Relaxed structures: amorphous Si62B22Zr16 oxide

A learned potential made each cell by melting and quenching, and DFT then relaxed it at 0 K.

A cell of the glass, with its volume free (B8O66Si21Zr6), relaxed in r2SCAN+rVV10:
101
Lattice="11.2292 0 0 0 11.2292 0 0 0 11.2292" pbc="T T T"
O 1.431 2.429 0.038
O 5.712 0.593 0.088
O 3.787 2.391 0.146
Si 1.176 10.478 0.058
O 11.142 0.28 0.202
Zr 5.155 7.652 0.155
Si 11.165 1.899 0.305
O 6.403 9.42 0.3
Zr 1.762 7.205 0.356
O 0.766 8.972 0.351
O 6.393 3.013 0.842
O 5.058 5.767 1.016
O 2.33 10.986 1.084
O 10.691 6.8 1.226
O 10.822 2.364 1.805
Zr 5.962 10.622 2.004
O 4.985 8.378 2.146
O 2.614 7.059 2.178
Si 4.771 4.992 2.365
Si 6.739 2.769 2.451
O 3.714 3.821 2.496
O 10.158 4.728 2.595
Si 9.97 6.313 2.614
Si 2.71 11.219 2.635
O 8.372 6.606 2.728
O 6.132 1.332 2.752
O 7.721 10.095 2.81
O 4.228 10.799 2.877
O 2.449 1.534 3.026
Si 11.033 3.444 2.98
O 6.165 4.288 3.02
Si 3.849 7.625 3.05
O 8.167 2.806 3.226
O 1.323 3.88 3.269
Si 2.683 3.045 3.485
O 4.67 6.198 3.535
O 1.784 10.276 3.589
O 10.784 6.98 3.809
Zr 6.915 6.244 3.967
O 9.242 0.535 4.2
Si 8.549 10.312 4.182
O 3.245 8.468 4.278
B 2.029 9.147 4.311
Si 9.046 2.109 4.43
O 10.493 2.803 4.353
O 6.323 8.023 4.538
O 9.648 9.178 4.556
O 3.206 3.059 5.006
Si 10.766 8.078 5.002
O 1.042 8.662 5.101
O 7.424 10.325 5.367
O 7.798 5.818 5.658
Si 6.536 9.051 5.771
O 8.524 2.415 5.912
B 3.829 3.424 6.155
O 4.291 4.704 6.299
O 10.518 7.336 6.407
O 5.153 9.625 6.353
O 7.339 8.172 6.868
Si 7.363 6.558 7.046
O 6.548 2.743 7.068
B 7.916 2.665 7.088
O 4.04 2.49 7.154
O 5.862 6.095 7.349
B 4.715 5.375 7.438
O 0.466 10.538 7.433
O 3.093 10.56 7.579
Si 4.656 10.286 7.728
O 9.317 10.361 7.807
B 10.522 11.076 7.853
Si 5.377 2.119 7.98
O 5.504 0.474 8.06
Zr 0.291 7.066 8.134
O 1.439 5.403 8.183
O 8.584 2.837 8.271
O 8.356 6.381 8.331
O 1.751 8.377 8.258
Si 1.743 9.999 8.287
O 10.481 1.074 8.415
O 4.038 5.357 8.601
B 9.283 9.269 8.621
O 10.307 8.508 8.93
O 5.196 9.486 9.018
Si 2.582 4.907 9.216
Si 9.268 1.758 9.277
O 8.069 8.939 9.308
O 5.591 2.58 9.518
O 2.659 3.291 9.454
Si 7.97 7.267 9.664
O 8.144 0.691 9.764
O 1.736 10.64 9.769
Zr 6.667 10.555 9.915
O 6.464 7.004 10.042
O 0.03 6.579 10.238
O 10.015 2.477 10.53
B 2.625 2.709 10.69
O 2.435 5.534 10.69
O 8.941 6.897 10.886
O 3.369 8.111 10.871
Si 5.367 2.189 11.084
B 10.267 6.772 11.127

A cell of the glass, with its volume free (B8O68Si22Zr6), relaxed in r2SCAN+rVV10:
104
Lattice="11.3911 0 0 0 11.3911 0 0 0 11.3911" pbc="T T T"
Si 9.399 6.528 0.408
Si 3.862 5.029 0.536
O 3.08 6.428 0.607
O 7.773 6.601 0.597
Si 2.302 7.836 0.568
O 5.445 5.298 0.739
O 3.453 8.925 0.79
Si 5.081 8.947 0.938
O 10.631 1.602 0.988
O 8.073 9.656 1.072
O 5.824 1.465 1.201
Si 4.59 0.407 1.369
Si 6.469 6.267 1.535
O 5.692 7.678 1.744
O 1.176 7.788 1.715
O 5.283 10.363 1.692
O 3.344 4.107 1.757
O 10.179 6.643 1.833
B 10.774 0.624 1.953
O 0.872 5.089 2.04
Si 0.304 6.581 2.328
O 0.636 0.322 2.439
O 3.386 0.792 2.378
O 9.65 11.38 2.406
Si 8.671 10.083 2.497
Si 2.066 4.204 2.734
O 7.001 5.557 2.869
O 1.598 2.706 3.026
Si 1.94 1.108 3.075
O 9.525 8.859 3.16
O 8.51 3.84 3.612
B 8.15 5.151 3.552
O 7.47 10.361 3.578
O 3.263 7.56 3.912
O 0.509 6.905 3.967
O 2.419 5.071 4.071
O 5.344 8.744 4.099
O 8.889 6.128 4.172
Si 2.108 6.595 4.52
B 4.076 8.497 4.548
O 1.984 0.633 4.598
Si 6.601 9.575 4.694
Zr 9.682 7.82 4.775
Zr 9.068 2.596 5.096
O 10.525 1.304 5.154
O 7.618 8.406 5.343
O 3.682 9.171 5.634
O 1.322 9.444 5.721
O 10.081 9.687 5.733
O 7.55 1.523 5.755
O 6.066 10.681 5.778
Zr 0.551 11.325 5.768
O 2.147 6.788 6.121
O 9.503 4.019 6.347
B 2.528 9.332 6.327
O 0.206 5.562 6.48
Si 7.04 0.276 6.629
O 9.34 6.75 6.762
B 9.54 10.362 6.763
O 6.812 5.228 6.927
B 1.075 6.513 6.921
Zr 7.238 7.196 7.036
O 8.233 10.605 6.982
Si 10.087 5.313 7.076
O 5.327 7.693 7.247
O 1.609 0.274 7.397
O 2.692 9.551 7.695
O 10.459 10.922 7.653
O 6.51 0.878 8.06
O 0.872 7.207 8.073
O 4.791 3.772 8.235
B 2.175 10.723 8.197
Si 6.238 4.542 8.274
O 10.158 4.997 8.649
O 9.001 1.484 8.676
O 7.292 3.405 8.77
O 7.361 8.041 8.837
Si 7.456 1.823 9.03
Si 9.845 0.153 9.06
Zr 5.09 7.534 9.148
O 3.242 6.812 9.188
O 3.23 1.969 9.318
O 6.007 5.782 9.316
Si 1.656 6.9 9.458
O 2.302 10.901 9.546
Si 4.181 3.225 9.633
O 8.906 10.444 9.735
O 11.066 0.57 9.993
Si 10.933 4.715 10.031
O 0.922 5.565 10.06
O 11.28 3.166 10.286
Si 2.768 0.807 10.353
O 3.461 4.372 10.51
O 7.217 1.416 10.606
O 1.496 8.066 10.574
Zr 8.048 8.922 10.584
O 5.331 2.762 10.67
O 9.661 7.772 10.819
O 5.755 8.811 10.821
Si 0.091 1.753 11.012
O 9.885 5.124 11.192
O 3.994 0.306 11.259
O 1.652 1.464 11.332
B 6.135 1.876 11.313

A cell of the glass, with its volume free (B8O66Si22Zr5), relaxed in r2SCAN+rVV10:
101
Lattice="10.9271 0 0 0 10.9271 0 0 0 10.9271" pbc="T T T"
O 4.694 0.435 0.069
Si 10.705 1.093 0.108
O 9.286 8.55 0.09
O 7.132 2.242 0.226
O 5.51 5.009 0.315
O 3.239 8.083 0.272
Si 8.579 5.105 0.542
O 10.117 5.626 0.506
O 7.794 10.668 0.611
O 7.493 6.289 0.681
Si 7.883 9.052 0.667
O 1.337 6.418 0.89
B 6.277 5.758 1.179
O 3.573 2.602 1.384
B 0.162 5.938 1.428
Si 2.238 7.71 1.497
O 10.557 0.803 1.728
O 8.066 4.08 1.7
Si 7.403 2.58 1.884
O 1.164 8.784 2.058
O 7.654 8.631 2.182
O 2.44 0.328 2.332
B 3.066 3.241 2.435
O 2.041 4.155 2.442
Zr 4.388 0.983 2.465
O 8.562 1.735 2.538
O 5.94 5.91 2.463
O 5.331 10.03 2.458
O 6.041 2.224 2.589
O 10.586 3.065 2.604
B 9.946 1.793 2.734
O 10.923 5.664 2.739
O 3.148 7.201 2.73
Zr 0.907 10.504 3.048
Si 0.608 4.204 3.188
Si 6.539 9.276 3.193
O 3.565 2.826 3.691
Si 6.103 6.375 4.007
O 10.251 1.205 4.077
O 6.294 7.969 4.128
O 7.259 10.367 4.139
Si 3.395 7.159 4.334
O 4.018 0.491 4.568
O 7.279 5.539 4.737
O 4.632 6.146 4.658
O 0.767 4.243 4.8
O 3.731 8.648 4.868
O 1.659 10.192 4.865
O 8.893 3.433 5.023
O 2.09 6.552 5.071
Si 3.232 10.142 5.241
Si 9.435 1.921 5.344
Zr 3.582 2.468 5.672
Si 7.408 10.648 5.696
O 8.085 1.172 5.824
Si 8.2 4.7 5.774
Si 1.705 5.155 5.785
O 2.979 4.29 6.215
O 8.404 9.541 6.34
O 1.885 1.754 6.372
O 9.4 5.613 6.372
O 6.001 10.556 6.498
O 10.426 1.914 6.598
O 5.243 2.501 6.845
O 3.638 10.4 6.826
O 7.261 4.229 7.013
B 0.768 2.064 7.084
O 0.794 5.531 7.103
B 4.898 10.694 7.259
B 10.334 5.734 7.353
Si 6.254 3.267 7.818
Si 8.341 9.247 7.922
O 7.315 8.003 8.157
O 0.806 2.586 8.343
O 9.835 9.003 8.458
O 4.984 0.28 8.565
O 10.149 6.076 8.638
O 7.296 2.239 8.696
O 2.624 7.261 8.716
O 7.716 10.492 8.74
O 4.759 8.59 8.988
O 5.482 3.981 9.064
O 5.843 6.276 9.29
Si 6.155 7.838 9.263
O 3.086 1.872 9.353
Zr 1.097 6.195 9.435
Si 1.769 2.798 9.633
Si 3.232 8.478 9.599
O 2.764 10.066 9.55
Si 3.717 0.439 9.68
O 1.92 4.381 9.833
B 5.601 5.081 9.865
Si 8.193 2.744 9.973
O 8.406 4.322 10.039
Si 10.422 9.078 9.971
Zr 6.6 0.361 10.135
O 0.723 8.104 10.087
O 9.481 1.872 10.286
O 10.848 10.598 10.328
O 6.624 8.65 10.613
O 1.034 2.069 10.885

A cell of the glass, with its volume free (B6O63Si21Zr6), relaxed in r2SCAN+rVV10:
96
Lattice="11.3001 0 0 0 11.3001 0 0 0 11.3001" pbc="T T T"
B 5.187 4.519 0.043
O 6.999 10.124 0.229
O 6.436 5.112 0.315
Si 1.119 8.418 0.315
Si 7.105 0.47 0.351
O 2.018 2.576 0.396
O 4.392 9.555 0.374
O 10.496 5.376 0.473
O 2.045 7.1 0.52
O 4.701 3.492 0.711
O 6.131 7.697 0.721
O 8.532 0.821 1.041
Zr 0.165 3.734 1.019
Si 5.856 9.261 0.988
O 2.653 0.129 1.148
O 5.74 0.945 1.061
O 11.283 0.358 1.238
Zr 3.88 1.758 1.309
O 1.018 9.329 1.624
Si 9.92 0.995 1.874
O 1.52 4.873 1.948
Si 2.318 6.249 1.86
Si 1.31 10.91 1.866
O 10.242 2.563 2.093
O 3.909 5.899 2.056
O 5.884 9.6 2.551
O 1.963 7.232 3.126
O 9.73 0.11 3.232
O 3.657 1.848 3.276
B 4.201 5.342 3.273
O 5.368 4.676 3.429
O 1.514 11.119 3.478
Si 6.299 9.591 4.093
O 7.667 3.975 4.24
O 3.37 5.45 4.372
O 7.545 10.556 4.425
Si 2.1 6.476 4.545
O 6.584 8.041 4.469
Si 8.887 0.136 4.581
Zr 2.537 1.013 4.622
O 0.717 5.68 4.744
O 1.006 2.28 4.795
Si 6.246 4.534 4.755
O 8.587 1.676 4.949
O 5.015 10.195 4.887
O 10.073 4.007 5.15
Si 8.67 3.248 5.27
O 6.501 5.93 5.53
B 6.714 7.265 5.59
O 2.408 7.416 5.804
O 9.749 10.867 5.847
O 5.666 3.491 5.895
Si 11.119 4.998 5.868
B 4.234 10.035 5.99
O 3.25 10.959 6.194
Si 0.807 2.509 6.386
O 8.117 3.43 6.798
O 0.764 4.061 6.814
O 10.419 6.133 6.772
O 7.008 7.846 6.795
O 2.144 1.727 6.901
O 4.428 9.008 6.892
O 10.76 1.8 6.963
Si 10.066 0.373 7.216
Si 6.569 3.188 7.228
O 6.389 1.648 7.72
Zr 2.872 7.531 7.706
O 4.571 6.355 7.831
O 10.73 8.486 7.911
O 1.712 9.346 7.863
B 0.35 9.456 7.892
O 0.003 10.82 7.932
O 8.775 0.506 8.134
Si 10.951 6.857 8.113
Zr 2.241 0.161 8.221
Zr 5.92 8.541 8.243
O 6.196 4.254 8.384
O 1.239 6.646 8.372
O 6.617 10.351 8.44
Si 7.22 0.554 8.609
Si 5.386 5.524 8.942
O 10.035 6.34 9.318
O 4.091 8.335 9.381
O 3.743 10.877 9.382
O 6.45 6.725 9.543
O 1.64 1.325 9.63
O 7.167 1.042 10.132
O 4.519 5.037 10.211
Si 3.537 9.568 10.319
O 0.073 2.909 10.488
O 1.932 9.309 10.508
B 1.261 2.239 10.573
Si 10.018 6.622 10.916
O 10.945 7.957 11.129
Si 6.916 6.588 11.181
O 8.469 6.933 11.281
